Relaxed point defects in YCoNi (Imma)

Each is one defect in a periodic cell, named by the atoms that it adds and removes. Nearby atoms may have rearranged, and its site needn't be the most stable one. Unless it was free, the lattice is the bulk crystal's, which may come from another functional.

One Co vacancy (Co15Ni16Y16, net moment 1.1 μB), relaxed in r2SCAN:
47
Lattice="9.7524 0 0 -4.8762 5.0647 7.2823 4.8762 -5.2209 7.3904" pbc="T T T"
Ni 4.823 -0.001 0.023
Co 6.095 1.266 1.821
Co 3.721 1.288 1.928
Y 4.877 -1.322 2.817
Y 9.724 -1.341 2.796
Ni 7.303 -2.615 3.703
Ni 12.164 -2.601 3.69
Ni 2.494 -0.033 3.708
Ni 7.352 -0.038 3.659
Ni 2.515 2.527 3.671
Y 0.061 1.25 4.528
Y 4.953 1.267 4.575
Co 1.205 3.781 5.448
Co 3.657 -1.344 5.516
Co 6.106 -1.344 5.526
Co 8.533 -1.344 5.516
Co 10.961 -1.345 5.506
Co -1.219 3.799 5.462
Co 3.657 3.799 5.462
Y 12.114 -3.955 6.457
Y 7.254 -3.938 6.503
Y 2.467 1.199 6.461
Y 7.369 1.223 6.452
Ni 4.821 -2.656 7.324
Ni 0.011 -0.073 7.329
Ni 4.903 -0.088 7.341
Ni -0.006 2.501 7.311
Ni 4.89 2.503 7.324
Ni 9.715 -2.651 7.373
Y 2.437 -1.366 8.215
Y 7.343 -1.347 8.235
Y -2.454 3.81 8.207
Y 2.407 3.775 8.176
Co 13.346 -3.976 9.104
Co -1.223 1.196 9.154
Co 1.219 1.188 9.157
Co 3.661 1.18 9.159
Co 6.095 1.188 9.157
Y 4.892 -1.434 10.107
Y 9.783 -1.399 10.138
Ni 2.491 -2.687 11.009
Ni 2.444 -0.125 11.003
Ni 7.3 -0.127 10.99
Y -0.029 1.177 11.853
Y 4.821 1.153 11.862
Co 1.233 -1.405 12.866
Ni 9.675 -0.151 14.643

One Ni vacancy (Co16Ni15Y16), relaxed in r2SCAN:
47
Lattice="9.7524 0 0 -4.8762 5.0647 7.2823 4.8762 -5.2209 7.3904" pbc="T T T"
Co 1.214 1.23 1.84
Co 8.538 1.23 1.84
Y 9.752 -1.384 2.837
Y 4.876 -1.319 2.804
Ni 7.307 -2.622 3.718
Ni 12.198 -2.622 3.718
Ni 2.438 -0.039 3.668
Ni 7.314 -0.039 3.668
Y 0 1.241 4.532
Y 4.876 1.306 4.499
Co 8.528 -1.352 5.527
Co 10.977 -1.352 5.527
Co 3.662 -1.308 5.496
Co 6.09 -1.308 5.496
Y 2.426 1.225 6.422
Y 7.326 1.225 6.422
Y 7.265 -3.957 6.527
Y 12.24 -3.957 6.527
Ni 4.876 -0.003 7.238
Ni 9.752 -0.086 7.33
Ni 0 2.493 7.309
Ni 4.876 2.494 7.31
Ni 9.752 -5.212 7.397
Ni 9.752 -2.65 7.363
Ni 4.876 4.99 7.38
Y 2.486 -1.342 8.2
Y 7.267 -1.342 8.2
Y -2.426 3.762 8.196
Y 2.426 3.762 8.196
Co 1.221 1.179 9.149
Co 8.531 1.179 9.149
Co 8.528 -3.947 9.2
Co 10.976 -3.947 9.2
Co 3.661 1.165 9.152
Co 6.091 1.165 9.152
Y 9.752 -1.392 10.084
Y 4.876 -1.405 10.18
Ni 2.445 -2.677 11.009
Ni 7.307 -2.677 11.009
Ni 2.438 -0.117 11.005
Ni 7.314 -0.117 11.005
Y 0 1.171 11.829
Y 4.876 1.157 11.926
Co 1.215 -1.4 12.857
Co 3.655 -1.413 12.86
Co 6.098 -1.413 12.86
Co 8.537 -1.4 12.857
